Relaxed structures from a DFT study of In on Au's site in Au (Fm-3m)

They can include metastable forms and reference structures, such as a clean host or a free molecule. Learned potentials proposed many of the starting structures, and made any amorphous part.

A periodic cell (Au107In), relaxed in PBEsol:
108
Lattice="0 0 12.2475 12.2475 0 0 0 12.2475 0" pbc="T T T"
Au 2.04 0.003 2.043
Au 6.116 0.003 2.043
Au 10.209 0.003 2.043
Au -0.001 2.046 2.04
Au 4.08 2.046 2.039
Au 8.163 2.05 2.043
Au 2.039 4.088 2.039
Au 6.12 4.087 2.04
Au 10.206 4.087 2.039
Au 0 6.127 2.039
Au 4.078 6.127 2.039
Au 8.163 6.126 2.043
Au 2.039 8.167 2.039
Au 6.12 8.166 2.04
Au 10.206 8.167 2.04
Au 4.08 10.207 2.039
Au 8.163 10.204 2.043
Au 12.246 10.208 2.04
Au 0.002 0.004 4.084
Au 4.075 0.003 4.083
Au 8.161 0.004 4.088
Au 2.039 2.046 4.08
Au 6.12 2.047 4.08
Au 10.205 2.046 4.08
Au 4.079 4.087 4.08
Au 8.163 4.091 4.084
Au 12.246 4.087 4.08
Au 2.038 6.127 4.079
Au 6.12 6.127 4.081
Au 10.205 6.127 4.081
Au 4.078 8.166 4.08
Au 8.162 8.164 4.084
Au 12.246 8.167 4.08
Au 2.039 10.208 4.08
Au 6.119 10.208 4.08
Au 10.205 10.209 4.08
Au 2.039 0.004 6.12
Au 6.115 0.003 6.121
Au 10.209 0.004 6.12
Au -0.001 2.046 6.12
Au 4.078 2.046 6.12
Au 8.162 2.05 6.121
Au 2.039 4.087 6.12
Au 6.12 4.087 6.12
Au 10.205 4.087 6.12
Au 4.079 6.127 6.12
Au 8.163 6.127 6.12
Au 12.246 6.127 6.12
Au 2.039 8.168 6.12
Au 6.12 8.167 6.12
Au 10.205 8.167 6.12
Au -0.001 10.209 6.12
Au 4.078 10.208 6.12
Au 8.162 10.205 6.12
Au 0.003 0.004 8.156
Au 4.075 0.003 8.157
Au 8.163 0.002 8.153
Au 2.039 2.046 8.159
Au 6.12 2.045 8.161
Au 10.206 2.047 8.161
Au -0.001 4.087 8.16
Au 4.079 4.087 8.16
Au 8.163 4.09 8.157
Au 2.039 6.127 8.16
Au 6.12 6.127 8.159
Au 10.205 6.127 8.159
Au -0.001 8.167 8.16
Au 4.079 8.167 8.16
Au 8.163 8.164 8.156
Au 2.039 10.208 8.16
Au 6.12 10.207 8.161
Au 10.206 10.208 8.16
Au 2.04 0.003 10.197
Au 6.116 0.002 10.198
Au 10.21 0.003 10.197
Au 0 2.046 10.201
Au 4.08 2.046 10.201
Au 8.163 2.05 10.197
Au 2.04 4.087 10.201
Au 6.12 4.087 10.2
Au 10.206 4.087 10.201
Au 0 6.127 10.201
Au 4.078 6.127 10.201
Au 8.163 6.127 10.197
Au 2.039 8.167 10.201
Au 6.12 8.166 10.201
Au 10.207 8.168 10.2
Au -0.001 10.209 10.201
Au 4.08 10.207 10.201
Au 8.163 10.203 10.197
Au 0.008 0.004 12.244
Au 4.072 0.003 12.244
In 8.163 0.003 12.244
Au 10.21 2.05 12.243
Au 2.04 2.05 12.244
Au 6.117 2.05 12.244
Au 0.003 4.091 12.244
Au 4.076 4.091 12.244
Au 8.163 4.095 12.243
Au 2.039 6.127 12.244
Au 6.116 6.126 12.244
Au 10.21 6.127 12.243
Au 0.003 8.164 12.244
Au 4.076 8.163 12.244
Au 8.164 8.158 12.244
Au 2.039 10.204 12.244
Au 6.117 10.202 12.244
Au 10.21 10.204 12.244
